Relaxed structures from a DFT study of these cases:
- pentakis(dimethylamido)tantalum adsorbed on a full inhibitor layer of butanethiol (bound by BuSH → C4H9S* + ½ H2; 6.1 per nm²) on bare Cu(111)
- the reaction [C4H9S]* + Ta(NMe2)5 → NMe2* + [C4H9S]Ta(NMe2)4 (Ta(NMe2)5 = pentakis(dimethylamido)tantalum) at a full inhibitor layer of butanethiol (bound by BuSH → C4H9S* + ½ H2; 6.1 per nm²) on bare Cu(111)
- the reaction Ta(NMe2)5 → Ta(NMe2)4* + NMe2* (Ta(NMe2)5 = pentakis(dimethylamido)tantalum) at a full inhibitor layer of butanethiol (bound by BuSH → C4H9S* + ½ H2; 6.1 per nm²) on bare Cu(111)
- the reaction Ta(NMe2)5 → C10H29N5Ta* + H* (by C-H scission; Ta(NMe2)5 = pentakis(dimethylamido)tantalum) at a full inhibitor layer of butanethiol (bound by BuSH → C4H9S* + ½ H2; 6.1 per nm²) on bare Cu(111)
- pentakis(dimethylamido)tantalum adsorbed on a full inhibitor layer of butanethiol (bound by BuSH → C4H9S* + ½ H2; 6.1 per nm²), less one molecule per cell, on bare Cu(111)
- the reaction [C4H9S]* + Ta(NMe2)5 → NMe2* + [C4H9S]Ta(NMe2)4 (Ta(NMe2)5 = pentakis(dimethylamido)tantalum) at a full inhibitor layer of butanethiol (bound by BuSH → C4H9S* + ½ H2; 6.1 per nm²), less one molecule per cell, on bare Cu(111)
- the reaction Ta(NMe2)5 → Ta(NMe2)4* + NMe2* (Ta(NMe2)5 = pentakis(dimethylamido)tantalum) at a full inhibitor layer of butanethiol (bound by BuSH → C4H9S* + ½ H2; 6.1 per nm²), less one molecule per cell, on bare Cu(111)
- the reaction Ta(NMe2)5 → C10H29N5Ta* + H* (by C-H scission; Ta(NMe2)5 = pentakis(dimethylamido)tantalum) at a full inhibitor layer of butanethiol (bound by BuSH → C4H9S* + ½ H2; 6.1 per nm²), less one molecule per cell, on bare Cu(111)

They can include metastable forms and reference structures, such as a clean host or a free molecule. Learned potentials proposed many of the starting structures, and made any amorphous part.

A slab (C42Cu108H102N5S8Ta), relaxed in r2SCAN+rVV10 with the first 54 atoms held:
266
Lattice="13.0813 0 0 -6.5407 11.3288 0 0 0 32.5" pbc="T T F"
Cu 2.907 0 6
Cu 7.267 0 6
Cu 11.628 0 6
Cu 0.727 1.259 6
Cu 5.087 1.259 6
Cu 9.448 1.259 6
Cu -1.454 2.518 6
Cu 2.907 2.518 6
Cu 7.267 2.518 6
Cu 0.727 3.776 6
Cu 5.087 3.776 6
Cu 9.448 3.776 6
Cu -1.454 5.035 6
Cu 2.907 5.035 6
Cu 7.267 5.035 6
Cu -3.634 6.294 6
Cu 0.727 6.294 6
Cu 5.087 6.294 6
Cu -1.454 7.553 6
Cu 2.907 7.553 6
Cu 7.267 7.553 6
Cu -3.634 8.811 6
Cu 0.727 8.811 6
Cu 5.087 8.811 6
Cu -5.814 10.07 6
Cu -1.453 10.07 6
Cu 2.907 10.07 6
Cu 1.454 0 8.056
Cu 5.814 0 8.056
Cu 10.174 0 8.056
Cu -0.727 1.259 8.056
Cu 3.634 1.259 8.056
Cu 7.994 1.259 8.056
Cu 1.454 2.518 8.056
Cu 5.814 2.518 8.056
Cu 10.174 2.518 8.056
Cu -0.727 3.776 8.056
Cu 3.634 3.776 8.056
Cu 7.994 3.776 8.056
Cu -2.907 5.035 8.056
Cu 1.454 5.035 8.056
Cu 5.814 5.035 8.056
Cu -0.727 6.294 8.056
Cu 3.634 6.294 8.056
Cu 7.994 6.294 8.056
Cu -2.907 7.553 8.056
Cu 1.454 7.553 8.056
Cu 5.814 7.553 8.056
Cu -5.087 8.811 8.056
Cu -0.727 8.811 8.056
Cu 3.634 8.811 8.056
Cu -2.907 10.07 8.056
Cu 1.454 10.07 8.056
Cu 5.814 10.07 8.056
Cu 2.18 1.248 10.132
Cu 6.524 1.241 10.139
Cu 10.882 1.239 10.121
Cu -0.003 2.503 10.072
Cu 4.361 2.519 10.109
Cu 8.718 2.516 10.102
Cu 6.529 3.74 10.097
Cu 2.189 3.752 10.096
Cu 10.888 3.759 10.078
Cu -0.031 5.025 10.087
Cu 4.357 5.027 10.101
Cu 8.719 5.024 10.105
Cu -2.187 6.298 10.097
Cu 2.19 6.311 10.104
Cu 6.518 6.299 10.104
Cu -0.01 7.541 10.078
Cu 4.36 7.53 10.137
Cu 8.721 7.525 10.098
Cu -2.198 8.8 10.142
Cu 2.165 8.796 10.126
Cu 6.534 8.806 10.133
Cu -4.36 10.067 10.099
Cu 0.001 10.06 10.104
Cu 4.368 10.065 10.116
Cu -2.174 11.308 10.095
Cu 2.175 11.314 10.084
Cu 6.543 11.313 10.114
Cu 9.438 1.244 12.143
Cu 0.77 1.293 12.141
Cu -1.463 2.552 12.082
Cu 0.724 3.798 12.09
Cu -1.442 5.013 12.127
Cu 7.284 5.007 12.065
Cu 2.866 5.051 12.104
Cu 0.731 6.252 12.094
Cu 7.28 7.443 12.144
Cu 2.873 10.087 12.099
Cu -3.609 11.264 12.14
Cu 0.721 11.259 12.149
Cu 5.073 1.266 12.157
Cu 2.897 2.614 12.182
Cu 7.272 2.556 12.161
Cu 9.462 3.734 12.169
Cu 5.105 3.761 12.172
Cu -3.611 6.292 12.17
Cu 5.085 6.268 12.216
Cu -1.44 7.476 12.156
Cu 2.873 7.508 12.231
Cu -3.65 8.782 12.159
Cu 0.709 8.761 12.157
Cu 5.134 8.782 12.163
Cu -5.793 10.121 12.153
Cu -1.449 10.097 12.153
Cu 5.074 11.287 12.182
S -0.654 1.216 13.883
S 3.483 1.243 13.915
S 7.91 1.222 13.923
S 7.798 8.732 13.917
S -0.833 8.781 13.935
S 3.724 8.807 13.923
S 10.112 5.005 13.993
S 5.013 4.95 14.081
H 7.203 4.122 14.706
H 7.133 5.889 14.792
H -0.864 4.136 14.854
H -0.913 5.915 14.897
C 6.593 4.969 15.036
H 1.129 0.194 15.136
H 9.828 0.399 15.14
C -1.478 5.004 15.111
H 5.372 0.451 15.188
H 9.679 2.166 15.246
H -3.502 7.713 15.18
H 0.953 7.806 15.24
H 1.052 9.574 15.213
C 9.131 1.221 15.317
C 4.657 1.262 15.346
H 5.191 2.214 15.286
H 5.361 7.758 15.329
C -4.097 8.617 15.334
C 0.373 8.728 15.343
H -3.431 9.482 15.26
C 0.089 0.425 15.374
C 4.304 7.989 15.482
H 6.087 10.817 15.512
H 3.752 7.05 15.56
H 0.605 2.223 16.413
C 6.317 4.879 16.525
C -1.965 4.961 16.545
H 3.35 0.154 16.629
C 3.894 1.106 16.648
C 8.404 1.077 16.641
C -0.031 1.344 16.572
C -4.854 8.591 16.649
H 4.682 9.79 16.596
H 7.868 0.12 16.658
H 12.021 1.714 16.654
H 3.136 1.894 16.726
H 7.635 1.854 16.727
H 5.715 3.986 16.735
H 10.546 4.038 16.703
H -2.675 5.781 16.698
H 7.555 7.725 16.666
H -1.114 7.964 16.688
C -0.389 8.786 16.654
C 4.084 8.877 16.691
H 3.038 9.199 16.725
H 7.588 9.476 16.722
H -0.982 9.709 16.685
H 5.71 5.734 16.845
H 8.208 3.975 16.998
H 8.212 5.715 17.101
C 7.61 4.83 17.33
H -0.291 5.981 17.434
H -0.157 4.235 17.477
C -0.865 5.062 17.593
H 10.125 0.386 17.734
H 1.388 0.277 17.789
H 5.602 0.405 17.767
C 9.353 1.158 17.833
H 9.879 2.121 17.806
H -3.302 7.635 17.799
H 1.139 7.818 17.83
H -3.211 9.38 17.791
C 0.358 0.638 17.865
C 4.8 1.145 17.878
H 5.299 2.12 17.93
C -3.915 8.542 17.852
C 0.52 8.722 17.878
H 1.218 9.565 17.85
H 5.498 7.861 17.954
C 4.445 8.162 17.992
H 6.272 11.075 17.984
H 3.864 7.234 18.063
C 7.357 4.747 18.826
H 0.854 2.415 19.004
C -1.459 5.053 18.996
C 0.217 1.53 19.087
H 6.765 3.861 19.072
H 3.064 4.263 19.093
H -2.218 5.834 19.101
H 8.123 0.046 19.239
C 4.038 0.887 19.171
C 8.637 1.01 19.168
H -0.813 1.878 19.203
H -1.946 4.097 19.21
H 6.789 5.615 19.172
H -0.95 7.906 19.248
C -4.656 8.585 19.182
C -0.259 8.75 19.187
C 4.202 9.015 19.229
H 4.765 9.951 19.183
H -2.961 11.222 19.169
H 3.234 1.615 19.309
H 7.883 1.791 19.294
H 7.75 7.732 19.282
H 3.145 9.274 19.329
H -5.257 9.495 19.267
H -0.849 9.667 19.272
H 8.286 4.7 19.4
H 4.309 5.406 19.611
H -0.703 5.22 19.764
C 3.747 4.512 19.922
H 4.694 0.95 20.042
H 0.498 1.005 20.002
H 9.335 1.078 20.007
H 4.454 3.69 20.036
H -3.964 8.562 20.027
H 4.506 8.492 20.139
H 0.409 8.698 20.05
H 1.473 5.816 20.175
H 2.767 6.815 20.845
H 0.643 3.845 20.94
C 2.169 5.909 21.025
H 6.562 2.751 21.095
N 3.026 4.748 21.155
H 6.316 5.1 21.39
H -0.344 2.654 21.798
H 1.843 1.16 21.921
C 0.2 3.607 21.904
H 1.575 6.065 21.926
H 3.186 0.005 21.98
H 5.648 1.618 22.105
C 6.168 2.573 22.108
H -0.557 4.372 22.14
C 5.971 4.911 22.416
N 5.28 3.636 22.517
C 2.578 0.698 22.582
H 5.319 5.735 22.712
H 7.044 2.494 22.771
N 1.218 3.525 22.922
Ta 3.261 3.691 22.864
H 6.86 4.932 23.064
N 3.394 1.708 23.222
H 2.039 0.09 23.325
H 4.924 0.332 23.752
H 0.207 2.009 24.004
C 4.289 1.116 24.192
C 0.635 3.012 24.151
H 1.501 5.706 24.303
H -0.179 3.662 24.503
N 3.398 4.818 24.498
H 4.947 1.871 24.626
H 1.382 2.947 24.943
C 2.379 5.755 24.944
H 2.763 6.784 24.936
H 3.721 0.646 25.008
H 5.327 4.189 25.048
C 4.537 4.849 25.4
H 4.947 5.866 25.478
H 2.067 5.531 25.974
H 4.243 4.538 26.411

A slab (C32Cu108H72S8), relaxed in r2SCAN+rVV10 with the first 54 atoms held:
220
Lattice="13.0813 0 0 -6.5407 11.3288 0 0 0 27.5" pbc="T T F"
Cu 2.907 0 6
Cu 7.267 0 6
Cu 11.628 0 6
Cu 0.727 1.259 6
Cu 5.087 1.259 6
Cu 9.448 1.259 6
Cu -1.454 2.518 6
Cu 2.907 2.518 6
Cu 7.267 2.518 6
Cu 0.727 3.776 6
Cu 5.087 3.776 6
Cu 9.448 3.776 6
Cu -1.454 5.035 6
Cu 2.907 5.035 6
Cu 7.267 5.035 6
Cu -3.634 6.294 6
Cu 0.727 6.294 6
Cu 5.087 6.294 6
Cu -1.454 7.553 6
Cu 2.907 7.553 6
Cu 7.267 7.553 6
Cu -3.634 8.811 6
Cu 0.727 8.811 6
Cu 5.087 8.811 6
Cu -5.814 10.07 6
Cu -1.453 10.07 6
Cu 2.907 10.07 6
Cu 1.454 0 8.055
Cu 5.814 0 8.055
Cu 10.174 0 8.055
Cu -0.727 1.259 8.055
Cu 3.634 1.259 8.055
Cu 7.994 1.259 8.055
Cu 1.454 2.518 8.055
Cu 5.814 2.518 8.055
Cu 10.174 2.518 8.055
Cu -0.727 3.776 8.055
Cu 3.634 3.776 8.055
Cu 7.994 3.776 8.055
Cu -2.907 5.035 8.055
Cu 1.454 5.035 8.055
Cu 5.814 5.035 8.055
Cu -0.727 6.294 8.055
Cu 3.634 6.294 8.055
Cu 7.994 6.294 8.055
Cu -2.907 7.553 8.055
Cu 1.454 7.553 8.055
Cu 5.814 7.553 8.055
Cu -5.087 8.811 8.055
Cu -0.727 8.811 8.055
Cu 3.634 8.811 8.055
Cu -2.907 10.07 8.055
Cu 1.454 10.07 8.055
Cu 5.814 10.07 8.055
Cu 6.549 1.244 10.079
Cu 2.165 1.272 10.123
Cu 10.895 1.256 10.134
Cu -0.002 2.511 10.081
Cu 4.34 2.5 10.057
Cu 8.711 2.51 10.098
Cu 2.193 3.738 10.101
Cu 10.886 3.767 10.099
Cu -0.025 5.022 10.089
Cu 4.361 5.008 10.117
Cu 8.691 5.037 10.129
Cu -2.189 6.297 10.1
Cu 2.185 6.282 10.076
Cu 6.525 6.284 10.096
Cu -0.009 7.541 10.086
Cu 4.369 7.529 10.129
Cu -4.361 7.555 10.104
Cu -2.192 8.801 10.136
Cu 2.168 8.8 10.126
Cu 6.534 8.823 10.126
Cu -4.35 10.102 10.121
Cu -0.001 10.054 10.086
Cu 4.365 10.062 10.107
Cu -6.529 11.321 10.119
Cu -2.182 11.304 10.093
Cu 2.206 11.3 10.121
Cu 6.513 3.748 10.161
Cu 5.148 1.242 12.053
Cu 0.746 1.306 12.146
Cu -1.442 2.61 12.145
Cu 0.74 3.803 12.069
Cu 9.432 3.751 12.112
Cu 2.849 5.03 12.097
Cu -1.412 5.062 12.141
Cu 0.739 6.262 12.093
Cu 2.855 7.477 12.134
Cu 7.25 7.517 12.088
Cu 0.733 11.281 12.078
Cu 5.092 11.261 12.134
Cu 2.939 0.136 12.171
Cu 9.497 1.25 12.175
Cu 7.263 2.517 12.177
Cu 4.889 3.653 12.166
Cu 7.262 5.02 12.184
Cu 5.05 6.247 12.204
Cu -3.647 6.372 12.159
Cu -1.429 7.524 12.154
Cu 0.715 8.776 12.172
Cu 5.136 8.78 12.172
Cu -3.602 8.87 12.167
Cu 2.903 10.041 12.2
Cu -5.772 10.13 12.187
Cu -1.446 10.135 12.157
S 3.627 2.072 13.493
S -0.748 1.363 13.874
S -2.839 5.167 13.883
S 8.095 1.356 13.951
S 5.928 5.14 13.996
S 3.778 8.861 13.963
S -0.8 8.95 13.968
S -4.925 9.051 13.989
H -0.07 6.255 14.634
H 5.539 2.105 14.941
H 1.068 10.097 15.007
H -4.214 11.112 15.041
C 4.508 1.774 15.089
H -0.251 4.584 15.104
H 6.303 7.232 15.145
H 0.866 2.526 15.229
H 9.563 2.79 15.203
H 7.893 3.383 15.235
H -3.017 9.818 15.232
H 5.319 10.233 15.198
H 4.52 0.693 15.252
C 8.522 2.495 15.346
H 7.682 6.136 15.304
C 0.41 9.289 15.337
C -4.082 10.057 15.292
H 3.656 10.831 15.337
C -0.484 5.608 15.417
C -1.987 5.788 15.44
C 6.59 6.201 15.358
H 1.006 8.38 15.446
C 4.284 9.937 15.385
C 0.141 1.741 15.452
H -2.278 6.858 15.494
H 0.688 0.832 15.712
H 2.12 6.433 15.862
H 3.841 3.584 16.01
C 3.859 2.514 16.242
H -2.473 5.217 16.249
H 2.815 2.194 16.347
H -1.319 3.064 16.316
H 1.991 4.755 16.37
H -0.812 10.62 16.494
C -0.807 2.13 16.571
C 1.714 5.778 16.64
C -0.327 9.644 16.614
H 8.969 0.937 16.746
H 7.283 1.415 16.732
H 11.496 1.366 16.674
C 8.305 1.807 16.676
C 6.067 5.722 16.698
C 0.199 5.909 16.746
H 4.982 5.885 16.75
H 4.798 8.328 16.708
C 4.134 9.199 16.7
C -4.648 9.709 16.653
H 7.344 9.843 16.658
H 6.216 4.64 16.779
H -4.471 8.632 16.842
H 3.115 8.81 16.794
H -1.141 8.918 16.788
H -0.076 6.918 17.075
H 5.607 2.688 17.481
H -0.185 5.233 17.519
Cu -2.812 7.097 17.458
H 2.395 0.25 17.597
C 4.592 2.284 17.559
H 2.208 6.022 17.584
H 4.705 1.208 17.729
H 7.939 3.639 17.744
H 1.38 10.396 17.694
C 8.566 2.746 17.848
H 0.735 3.034 17.77
H 9.601 3.102 17.8
H 7.851 6.271 17.779
H 6.605 7.495 17.805
C 0.577 9.665 17.841
H -2.929 10.327 17.775
C -4.01 10.507 17.782
H 5.456 10.512 17.786
C -0.056 2.284 17.891
C 6.759 6.412 17.868
H 1.066 8.689 17.943
C 4.446 10.099 17.894
H 3.767 10.96 17.881
H 0.454 1.34 18.12
H 3.736 3.992 18.581
C 3.876 2.92 18.742
H 2.888 2.474 18.885
H -1.451 3.627 18.877
H -0.674 10.965 19.047
C -0.958 2.667 19.055
C -0.196 9.984 19.114
C -4.577 10.129 19.143
H 11.342 1.917 19.206
C 8.304 2.086 19.194
C 6.283 5.895 19.217
C 4.322 9.374 19.227
H -5.656 10.306 19.187
H 8.913 1.186 19.318
H 7.256 1.784 19.282
H 6.456 4.819 19.306
H 5.211 6.064 19.347
H 5.028 8.543 19.288
H -4.406 9.066 19.341
H -0.983 9.242 19.281
H 3.316 8.965 19.354
H 4.438 2.794 19.67
H -4.109 10.7 19.948
H -0.392 2.752 19.985
H 8.53 2.759 20.023
H 6.804 6.387 20.041
H 0.456 9.991 19.99
H 4.521 10.043 20.067

A slab (C42Cu108H102N5S8Ta), relaxed in r2SCAN+rVV10 with the first 54 atoms held:
266
Lattice="13.0813 0 0 -6.5407 11.3288 0 0 0 32.5" pbc="T T F"
Cu 2.907 0 6
Cu 7.267 0 6
Cu 11.628 0 6
Cu 0.727 1.259 6
Cu 5.087 1.259 6
Cu 9.448 1.259 6
Cu -1.454 2.518 6
Cu 2.907 2.518 6
Cu 7.267 2.518 6
Cu 0.727 3.776 6
Cu 5.087 3.776 6
Cu 9.448 3.776 6
Cu -1.454 5.035 6
Cu 2.907 5.035 6
Cu 7.267 5.035 6
Cu -3.634 6.294 6
Cu 0.727 6.294 6
Cu 5.087 6.294 6
Cu -1.454 7.553 6
Cu 2.907 7.553 6
Cu 7.267 7.553 6
Cu -3.634 8.811 6
Cu 0.727 8.811 6
Cu 5.087 8.811 6
Cu -5.814 10.07 6
Cu -1.453 10.07 6
Cu 2.907 10.07 6
Cu 1.454 0 8.056
Cu 5.814 0 8.056
Cu 10.174 0 8.056
Cu -0.727 1.259 8.056
Cu 3.634 1.259 8.056
Cu 7.994 1.259 8.056
Cu 1.454 2.518 8.056
Cu 5.814 2.518 8.056
Cu 10.174 2.518 8.056
Cu -0.727 3.776 8.056
Cu 3.634 3.776 8.056
Cu 7.994 3.776 8.056
Cu -2.907 5.035 8.056
Cu 1.454 5.035 8.056
Cu 5.814 5.035 8.056
Cu -0.727 6.294 8.056
Cu 3.634 6.294 8.056
Cu 7.994 6.294 8.056
Cu -2.907 7.553 8.056
Cu 1.454 7.553 8.056
Cu 5.814 7.553 8.056
Cu -5.087 8.811 8.056
Cu -0.727 8.811 8.056
Cu 3.634 8.811 8.056
Cu -2.907 10.07 8.056
Cu 1.454 10.07 8.056
Cu 5.814 10.07 8.056
Cu 6.553 1.247 10.104
Cu 10.887 1.246 10.126
Cu 2.166 1.267 10.133
Cu 0.001 2.506 10.069
Cu 4.34 2.499 10.078
Cu 8.714 2.538 10.117
Cu 2.198 3.733 10.1
Cu 6.502 3.752 10.14
Cu 10.875 3.751 10.093
Cu -0.013 5.022 10.058
Cu 4.362 5.002 10.132
Cu 8.684 5.031 10.145
Cu -2.201 6.299 10.091
Cu 2.19 6.288 10.089
Cu 6.527 6.297 10.105
Cu -0.005 7.542 10.073
Cu 4.36 7.529 10.104
Cu 8.72 7.531 10.117
Cu -2.196 8.803 10.131
Cu 2.171 8.799 10.145
Cu 6.537 8.81 10.141
Cu -4.35 10.093 10.117
Cu 0 10.059 10.1
Cu 4.365 10.067 10.093
Cu -6.529 11.318 10.104
Cu -2.184 11.301 10.094
Cu 2.192 11.308 10.094
Cu -1.418 5.035 12.044
Cu 5.149 1.213 12.063
Cu 0.72 1.304 12.139
Cu 9.461 1.281 12.142
Cu -1.434 2.582 12.126
Cu 0.737 3.795 12.051
Cu 2.852 5.007 12.093
Cu 0.734 6.246 12.083
Cu -1.434 7.491 12.127
Cu 7.269 7.489 12.148
Cu 5.092 8.788 12.141
Cu 0.746 11.251 12.121
Cu 5.097 11.265 12.131
Cu 2.925 0.092 12.186
Cu 7.264 2.584 12.158
Cu 4.887 3.601 12.215
Cu 9.481 3.796 12.218
Cu 7.239 5.024 12.159
Cu -3.601 6.3 12.216
Cu 5.045 6.295 12.165
Cu 2.867 7.453 12.182
Cu -3.629 8.829 12.154
Cu 0.718 8.758 12.163
Cu -1.458 10.1 12.16
Cu 2.912 10.108 12.153
Cu -5.775 10.152 12.16
S 3.593 1.877 13.569
S 7.928 1.27 13.882
S 12.222 1.269 13.899
S 5.775 5.024 13.888
S -0.835 8.827 13.947
S 3.596 8.815 13.906
S 7.915 8.843 13.913
S 9.761 5.046 14.139
H -0.997 5.723 14.267
H -1.196 3.989 14.572
C -1.602 4.979 14.801
H 4.97 0.5 15.01
C 4.538 1.501 15.112
H 5.367 2.216 15.114
H 0.944 2.227 15.188
H 9.601 2.353 15.226
H 5.316 9.848 15.228
H -3.387 9.854 15.192
H 0.904 9.98 15.155
H 0.92 0.462 15.299
C 0.297 1.359 15.338
H -3.386 8.09 15.339
H 5.406 8.083 15.314
H 1.077 8.227 15.295
C 0.36 9.05 15.344
H 9.671 0.585 15.383
C 9.002 1.45 15.374
H 7.116 6.29 15.428
C 4.727 8.937 15.366
C -4.022 8.98 15.358
C 6.606 5.325 15.506
H 7.373 4.553 15.603
H 0.473 6.104 16.128
H 0.47 4.368 16.309
C -1.488 5.249 16.288
H 2.945 0.846 16.407
C 3.716 1.625 16.384
H 3.184 2.585 16.388
H -1.973 6.202 16.535
H 7.448 0.678 16.634
C -0.506 1.452 16.624
C 8.144 1.525 16.621
H -1.172 2.321 16.57
H 7.521 2.426 16.581
H 5.024 4.355 16.58
C 5.611 5.278 16.649
H 4.891 6.1 16.552
C -4.815 9.083 16.646
H 3.24 9.815 16.637
H -5.49 9.946 16.598
H 11.92 0.576 16.702
C -0.01 5.285 16.673
H 3.293 8.065 16.704
H 7.623 8.201 16.746
C 3.926 8.96 16.654
C -0.39 9.084 16.662
H -1.097 9.921 16.651
H -0.998 8.177 16.763
H -2.015 4.468 16.855
H 5.182 0.596 17.578
C 4.597 1.522 17.627
H 5.334 2.333 17.607
H 1.192 10.079 17.727
H 0.999 2.447 17.797
H 5.464 9.906 17.829
H -3.279 10.083 17.777
H 1.057 0.703 17.897
H 9.637 0.653 17.902
C 8.968 1.522 17.905
C 0.369 1.555 17.868
H 9.623 2.402 17.918
H 5.473 8.16 17.916
H -3.233 8.34 17.889
H 1.206 8.341 17.899
C 4.807 9.031 17.897
C -3.916 9.197 17.871
C 0.541 9.21 17.863
C 6.293 5.339 18.013
H 7.01 4.512 18.093
H 6.886 6.26 18.084
C 0.24 5.429 18.164
H 1.308 5.438 18.397
H -0.189 6.359 18.552
H -0.203 4.601 18.725
H -2.655 5.584 18.784
C 3.826 1.567 18.941
H 3.152 0.712 19.038
H 3.213 2.47 19.012
H 7.427 0.629 19.139
H 4.691 4.36 19.092
H 4.595 6.12 19.112
C 8.095 1.494 19.154
C -0.443 1.601 19.157
H 7.466 2.386 19.217
H -1.133 2.451 19.15
C 5.287 5.274 19.155
C 4.005 9.093 19.191
C -4.709 9.261 19.17
C -0.205 9.341 19.184
H 3.365 9.98 19.216
H -5.336 10.156 19.208
H -0.895 10.19 19.165
H 12.038 0.694 19.279
H 3.353 8.22 19.294
H 7.708 8.397 19.264
H -0.795 8.445 19.401
H 8.988 6.339 19.487
C -3.023 6.155 19.642
H -2.511 7.119 19.658
H 4.505 1.556 19.798
H 0.201 1.708 20.034
H 9.912 3.536 20.041
H -4.052 9.275 20.044
H 0.488 9.49 20.017
H 8.693 1.437 20.067
H 5.77 5.288 20.135
H 4.659 9.126 20.067
H 1.411 6.747 20.644
H 8.504 4.299 20.793
H 2.664 5.503 20.779
C 9.588 4.152 20.887
N -2.782 5.434 20.896
H 7.722 6.282 21.047
Cu -0.939 5.228 21.275
C 1.809 5.968 21.298
H -1.761 9.988 21.52
N 0.799 4.99 21.614
H 6.962 7.769 21.622
H 9.785 3.599 21.809
C 7.415 6.82 21.939
H 2.161 3.445 22.041
H 2.226 6.463 22.197
H -3.313 9.483 22.216
H 0.288 8.834 22.267
H 6.632 6.236 22.443
C -2.243 9.56 22.408
C 1.308 3.976 22.498
H 0.541 3.232 22.724
Ta -2.637 6.527 22.744
N -1.686 8.256 22.732
N 8.545 7.051 22.823
C -0.274 8.35 23.074
H 0.156 7.356 23.215
H -2.09 10.262 23.24
H 1.676 4.383 23.46
H 7.695 8.777 23.71
C 8.116 7.804 23.998
H -0.129 8.936 23.991
N -2.409 5.367 24.325
H -0.32 5.598 24.41
H 8.642 4.85 24.501
H 7.343 7.259 24.557
H -4.123 7.985 24.671
H 9.774 3.56 24.949
H -0.91 4.049 25.007
C 9.598 4.643 24.984
C -1.128 5.124 24.968
H 9.521 4.931 26.041
H -1.121 5.508 25.996
